Relaxed structures from a DFT study of MoCl5 adsorbed on hydroxylated α-Al2O3(0001), with 15.3 bridging OH per nm²

They can include metastable forms and reference structures, such as a clean host or a free molecule. Learned potentials proposed many of the starting structures, and made any amorphous part.

A slab (Al49Cl5H21MoO84, net moment 1 μB), relaxed in r2SCAN+rVV10 with the first 35 atoms held:
160
Lattice="12.5758 0 0 -6.2879 10.891 0 0 0 28" pbc="T T F"
Al 0.001 0 5
Al 8.085 1.556 5
Al 3.594 3.112 5
Al -0.897 4.668 5
Al 7.187 6.224 5
Al 2.696 7.78 5
Al -1.796 9.335 5
O 11.002 0.59 5.137
O 1.299 1.069 5.137
O 3.871 1.453 5.137
O 6.511 2.146 5.137
O 9.383 2.625 5.137
O -0.621 3.009 5.137
O 2.019 3.702 5.137
O 4.892 4.181 5.137
O 7.464 4.565 5.137
O -2.472 5.258 5.137
O 0.401 5.737 5.137
O 2.972 6.121 5.137
O 5.612 6.814 5.137
O -4.091 7.293 5.137
O -1.519 7.677 5.137
O 1.121 8.369 5.137
O 3.994 8.848 5.137
O 6.565 9.233 5.137
O -3.37 9.925 5.137
O -0.498 10.404 5.137
O 2.074 10.789 5.137
Al 5.391 1.038 6.002
Al 0.899 2.594 6.002
Al 8.984 4.149 6.002
Al 4.492 5.705 6.002
Al 0.001 7.261 6.002
Al -4.49 8.817 6.002
Al 3.594 10.373 6.002
Al 2.695 0.521 6.277
Al 10.777 2.075 6.279
Al 6.29 3.632 6.284
Al 1.799 5.188 6.279
Al -2.696 6.738 6.282
Al 5.39 8.296 6.282
Al 0.903 9.854 6.281
O 4.28 0.059 7.284
O 6.785 0.55 7.29
O 9.594 0.928 7.279
O -0.225 1.624 7.267
O 2.297 2.115 7.272
O 5.106 2.484 7.277
O 7.869 3.176 7.279
O 10.38 3.672 7.275
O 0.61 4.047 7.277
O 3.376 4.732 7.275
O 5.893 5.227 7.277
O 8.701 5.603 7.277
O -1.112 6.291 7.279
O 1.4 6.782 7.276
O 4.211 7.154 7.277
O 6.975 7.847 7.282
O -3.093 8.348 7.29
O -0.277 8.72 7.285
O 2.48 9.397 7.281
O 4.991 9.89 7.273
O -4.767 10.27 7.293
Al 12.557 0.001 8.142
Al 3.594 3.116 8.149
Al -1.786 9.334 8.131
Al 8.088 1.556 8.157
Al -0.908 4.669 8.155
Al 7.19 6.221 8.16
Al 2.704 7.772 8.155
Al 5.4 1.044 8.618
Al 0.879 2.624 8.591
Al 8.98 4.146 8.616
Al 4.497 5.7 8.618
Al 0.017 7.243 8.61
Al -4.496 8.812 8.62
Al 3.584 10.365 8.619
O 1.06 0.981 9.414
O 3.863 1.642 9.441
O 4.712 4.061 9.45
O -1.521 7.887 9.437
O 8.352 0.114 9.475
O 11.176 0.466 9.469
O 6.709 2.03 9.461
O 9.201 2.511 9.46
O -0.631 3.23 9.459
O 2.211 3.569 9.462
O 7.47 4.794 9.465
O -2.287 5.143 9.464
O 0.224 5.618 9.465
O 2.975 6.333 9.463
O 5.804 6.701 9.466
O 8.309 7.191 9.467
O 1.313 8.251 9.46
O 3.816 8.733 9.464
O 6.57 9.461 9.464
O -3.145 9.855 9.517
O -0.701 10.319 9.545
Al 2.586 0.569 10.237
Al 10.775 2.064 10.397
Al 6.305 3.638 10.405
Al 1.815 5.161 10.4
Al -2.697 6.717 10.409
Al 5.397 8.29 10.402
Al 0.934 9.836 10.405
Al 12.549 0.006 10.73
Al 8.061 1.582 10.732
Al 3.622 3.108 10.733
Al -0.909 4.675 10.726
Al 7.168 6.244 10.742
Al 2.685 7.778 10.728
Al -1.755 9.245 10.681
O 2.577 1.884 11.537
O 5.165 2.658 11.504
O -0.242 8.86 11.543
O -4.706 10.462 11.516
O 9.595 1.092 11.57
O -0.417 1.534 11.611
H 0.296 2.191 11.643
O 7.682 3.106 11.613
O -2.049 3.55 11.595
O 0.632 4.175 11.568
O 3.171 4.617 11.621
O 6.032 5.121 11.598
O 8.712 5.788 11.582
O -1.318 6.196 11.612
O 1.549 6.649 11.599
O 4.225 7.319 11.568
O 6.771 7.774 11.621
O -2.936 8.257 11.559
O 2.289 9.311 11.609
O 5.154 9.777 11.618
O 6.932 0.439 11.655
H 8.441 3.709 11.656
H 3.93 5.22 11.684
H -0.567 6.806 11.673
H 7.522 8.39 11.654
H 3.046 9.918 11.661
H 5.456 0.354 12.137
H -4.588 10.725 12.439
H 7.324 0.144 12.492
H 9.752 1.303 12.49
H 2.59 1.722 12.489
H 5.315 2.653 12.458
H -1.736 3.306 12.468
H 0.802 4.409 12.481
H 6.313 4.824 12.467
H 8.887 6.001 12.5
H 1.873 6.413 12.472
H 4.394 7.52 12.488
H -2.751 8.099 12.495
H -0.047 8.951 12.486
H 5.499 9.514 12.475
O -1.699 10.848 12.548
Cl 2.261 0.774 14.42
Mo -1.807 10.789 14.445
Cl 5.41 2.087 14.496
Cl -2.707 8.615 14.549
Cl 0.392 9.855 14.463
Cl -1.754 10.865 16.726

A slab (Al49Cl5H21MoO84, net moment 1 μB), relaxed in r2SCAN+rVV10 with the first 35 atoms held:
160
Lattice="12.5758 0 0 -6.2879 10.891 0 0 0 28" pbc="T T F"
Al 0.001 0 5
Al 8.085 1.556 5
Al 3.594 3.112 5
Al -0.897 4.668 5
Al 7.187 6.224 5
Al 2.696 7.78 5
Al -1.796 9.335 5
O 11.002 0.59 5.137
O 1.299 1.069 5.137
O 3.871 1.453 5.137
O 6.511 2.146 5.137
O 9.383 2.625 5.137
O -0.621 3.009 5.137
O 2.019 3.702 5.137
O 4.892 4.181 5.137
O 7.464 4.565 5.137
O -2.472 5.258 5.137
O 0.401 5.737 5.137
O 2.972 6.121 5.137
O 5.612 6.814 5.137
O -4.091 7.293 5.137
O -1.519 7.677 5.137
O 1.121 8.369 5.137
O 3.994 8.848 5.137
O 6.565 9.233 5.137
O -3.37 9.925 5.137
O -0.498 10.404 5.137
O 2.074 10.789 5.137
Al 5.391 1.038 6.002
Al 0.899 2.594 6.002
Al 8.984 4.149 6.002
Al 4.492 5.705 6.002
Al 0.001 7.261 6.002
Al -4.49 8.817 6.002
Al 3.594 10.373 6.002
Al 2.695 0.522 6.277
Al 10.777 2.076 6.279
Al 6.289 3.632 6.284
Al 1.799 5.188 6.279
Al -2.696 6.738 6.282
Al 5.39 8.296 6.283
Al 0.903 9.854 6.281
O 4.28 0.059 7.284
O 6.785 0.55 7.29
O 9.594 0.928 7.279
O -0.225 1.624 7.267
O 2.296 2.115 7.272
O 5.106 2.484 7.277
O 7.869 3.176 7.279
O 10.38 3.672 7.274
O 0.61 4.047 7.277
O 3.376 4.733 7.275
O 5.893 5.227 7.277
O 8.7 5.604 7.277
O -1.112 6.292 7.279
O 1.4 6.782 7.277
O 4.21 7.154 7.277
O 6.975 7.847 7.282
O -3.093 8.349 7.29
O -0.277 8.72 7.285
O 2.48 9.398 7.282
O 4.991 9.89 7.273
O -4.767 10.27 7.293
Al 12.556 0.001 8.142
Al 3.593 3.116 8.149
Al -1.786 9.334 8.131
Al 8.088 1.556 8.158
Al -0.908 4.669 8.156
Al 7.19 6.221 8.16
Al 2.704 7.773 8.156
Al 5.4 1.045 8.618
Al 0.879 2.624 8.591
Al 8.98 4.146 8.616
Al 4.497 5.7 8.618
Al 0.017 7.244 8.611
Al -4.496 8.812 8.62
Al 3.583 10.365 8.619
O 1.06 0.981 9.414
O 3.863 1.642 9.441
O -1.521 7.887 9.438
O 8.352 0.115 9.475
O 11.176 0.467 9.468
O 6.709 2.031 9.46
O 9.202 2.511 9.46
O -0.631 3.231 9.459
O 2.211 3.569 9.462
O 4.711 4.061 9.45
O 7.469 4.795 9.465
O -2.287 5.143 9.464
O 0.224 5.618 9.465
O 2.974 6.334 9.463
O 5.804 6.702 9.466
O 8.308 7.191 9.467
O 1.312 8.252 9.461
O 3.815 8.734 9.464
O 6.569 9.461 9.464
O -3.146 9.855 9.516
O -0.702 10.319 9.544
Al 2.586 0.569 10.237
Al 10.775 2.064 10.397
Al 6.305 3.638 10.405
Al 1.815 5.162 10.4
Al -2.697 6.718 10.409
Al 5.396 8.29 10.403
Al 0.933 9.838 10.408
Al 12.549 0.006 10.73
Al 8.061 1.583 10.732
Al 3.621 3.108 10.733
Al -0.909 4.676 10.727
Al 7.168 6.245 10.742
Al 2.684 7.779 10.729
Al -1.756 9.245 10.679
O 2.576 1.884 11.538
O 5.165 2.659 11.504
O -0.244 8.864 11.546
O -4.706 10.463 11.516
O 9.596 1.092 11.569
O -0.417 1.534 11.611
H 0.296 2.191 11.645
O 7.682 3.107 11.613
O -2.049 3.551 11.595
O 0.632 4.175 11.567
O 3.17 4.617 11.621
O 6.032 5.122 11.598
O 8.712 5.788 11.583
O -1.319 6.197 11.613
O 1.548 6.65 11.599
O 4.224 7.319 11.568
O 6.771 7.775 11.621
O -2.937 8.258 11.559
O 2.289 9.312 11.611
O 5.153 9.777 11.618
O 6.932 0.441 11.653
H 8.441 3.711 11.657
H 3.929 5.22 11.686
H -0.567 6.807 11.675
H 7.521 8.391 11.654
H 3.045 9.919 11.662
H 5.443 0.364 12.139
H -4.589 10.725 12.439
H 7.316 0.148 12.494
H 9.752 1.303 12.49
H 2.587 1.724 12.49
H 5.314 2.655 12.459
H -1.736 3.306 12.469
H 0.803 4.405 12.481
H 6.314 4.826 12.467
H 8.886 6.003 12.5
H 1.869 6.414 12.473
H 4.394 7.521 12.488
H -2.747 8.1 12.495
H -0.052 8.963 12.489
H 5.498 9.515 12.476
O -1.708 10.854 12.55
Cl 2.244 0.765 14.42
Mo -1.819 10.797 14.448
Cl 5.371 2.106 14.501
Cl 0.389 9.884 14.462
Cl -2.701 8.616 14.551
Cl -1.764 10.87 16.729

A slab (Al49Cl5H21MoO84, net moment 1 μB), relaxed in r2SCAN+rVV10 with the first 35 atoms held:
160
Lattice="12.5758 0 0 -6.2879 10.891 0 0 0 28" pbc="T T F"
Al 0.001 0 5
Al 8.085 1.556 5
Al 3.594 3.112 5
Al -0.897 4.668 5
Al 7.187 6.224 5
Al 2.696 7.78 5
Al -1.796 9.335 5
O 11.002 0.59 5.137
O 1.299 1.069 5.137
O 3.871 1.453 5.137
O 6.511 2.146 5.137
O 9.383 2.625 5.137
O -0.621 3.009 5.137
O 2.019 3.702 5.137
O 4.892 4.181 5.137
O 7.464 4.565 5.137
O -2.472 5.258 5.137
O 0.401 5.737 5.137
O 2.972 6.121 5.137
O 5.612 6.814 5.137
O -4.091 7.293 5.137
O -1.519 7.677 5.137
O 1.121 8.369 5.137
O 3.994 8.848 5.137
O 6.565 9.233 5.137
O -3.37 9.925 5.137
O -0.498 10.404 5.137
O 2.074 10.789 5.137
Al 5.391 1.038 6.002
Al 0.899 2.594 6.002
Al 8.984 4.149 6.002
Al 4.492 5.705 6.002
Al 0.001 7.261 6.002
Al -4.49 8.817 6.002
Al 3.594 10.373 6.002
Al 2.695 0.52 6.276
Al 10.779 2.076 6.281
Al 6.291 3.632 6.284
Al 1.797 5.191 6.283
Al -2.694 6.739 6.279
Al 5.388 8.298 6.28
Al 0.903 9.854 6.282
O 4.271 0.069 7.294
O 6.787 0.559 7.276
O 9.599 0.933 7.277
O -0.215 1.625 7.274
O 2.303 2.123 7.283
O 5.097 2.482 7.291
O 7.869 3.177 7.275
O 10.384 3.674 7.274
O 0.622 4.048 7.289
O 3.368 4.735 7.289
O 5.887 5.226 7.277
O 8.699 5.6 7.276
O -1.111 6.292 7.281
O 1.401 6.787 7.279
O 4.209 7.158 7.279
O 6.97 7.84 7.28
O -3.09 8.329 7.265
O -0.279 8.713 7.276
O 2.481 9.402 7.282
O 4.994 9.892 7.274
O -4.774 10.267 7.276
Al -1.785 9.314 8.138
Al 6.28 10.889 8.143
Al 8.089 1.558 8.152
Al 3.591 3.125 8.159
Al -0.901 4.673 8.159
Al 7.186 6.21 8.158
Al 2.699 7.784 8.161
Al 5.402 1.042 8.609
Al 0.888 2.615 8.608
Al 8.987 4.155 8.613
Al 4.491 5.72 8.62
Al 0.01 7.261 8.621
Al -4.512 8.781 8.589
Al 3.592 10.377 8.62
O 1.127 0.983 9.431
O 6.701 2.039 9.45
O 4.712 4.07 9.447
O -3.174 9.757 9.416
O 8.358 0.125 9.463
O 11.196 0.484 9.457
O 3.824 1.687 9.506
O 9.2 2.522 9.456
O -0.626 3.243 9.457
O 2.199 3.557 9.54
O 7.465 4.791 9.457
O -2.282 5.152 9.464
O 0.223 5.632 9.47
O 2.968 6.358 9.459
O 5.802 6.71 9.47
O 8.304 7.18 9.463
O -1.51 7.901 9.47
O 1.307 8.268 9.474
O 3.819 8.753 9.475
O 6.583 9.47 9.464
O -0.692 10.303 9.47
Al 2.699 0.413 10.178
Al 10.771 2.087 10.386
Al 6.315 3.637 10.394
Al 1.796 5.209 10.41
Al -2.687 6.744 10.399
Al 5.409 8.316 10.411
Al 0.908 9.861 10.408
Al -0.01 0.056 10.726
Al 8.068 1.581 10.725
Al -0.911 4.692 10.736
Al 7.169 6.243 10.736
Al 2.684 7.813 10.741
Al -1.803 9.356 10.726
Al 3.629 3.192 10.753
O 4.05 0.089 11.532
H 4.859 0.638 11.502
O 5.151 2.666 11.512
O -4.697 10.669 11.507
O 6.91 0.468 11.578
O 9.605 1.099 11.558
O -0.442 1.573 11.578
O 7.677 3.104 11.61
O -2.051 3.571 11.604
O 0.638 4.208 11.579
O 3.2 4.713 11.556
O 6.032 5.119 11.587
H 3.94 5.337 11.647
O 8.718 5.787 11.561
O -1.321 6.222 11.621
O 1.541 6.688 11.608
O 4.23 7.348 11.575
O 6.784 7.775 11.624
O -2.969 8.273 11.593
O -0.288 8.915 11.589
O 2.269 9.335 11.629
O 5.192 9.804 11.617
H 0.238 2.25 11.703
H 8.435 3.709 11.654
H -0.564 6.829 11.665
H 7.572 8.341 11.656
H 3.003 9.97 11.672
H 3.243 1.319 12.389
H -4.469 10.638 12.448
H 7.155 0.271 12.485
H 9.793 1.31 12.473
O 2.78 2.198 12.494
H 5.302 2.701 12.469
H -1.714 3.319 12.469
H 0.763 4.409 12.512
H 6.28 4.841 12.473
H 8.903 5.929 12.489
H 1.839 6.416 12.482
H 4.391 7.536 12.501
H -2.68 8.035 12.478
H -0.102 9.099 12.51
H 5.522 9.563 12.486
Cl 0.252 2.577 14.416
Cl 2.685 4.718 14.392
Cl 2.424 0.013 14.468
Cl 4.97 2.288 14.547
Mo 2.573 2.41 14.462
Cl 2.602 2.313 16.73
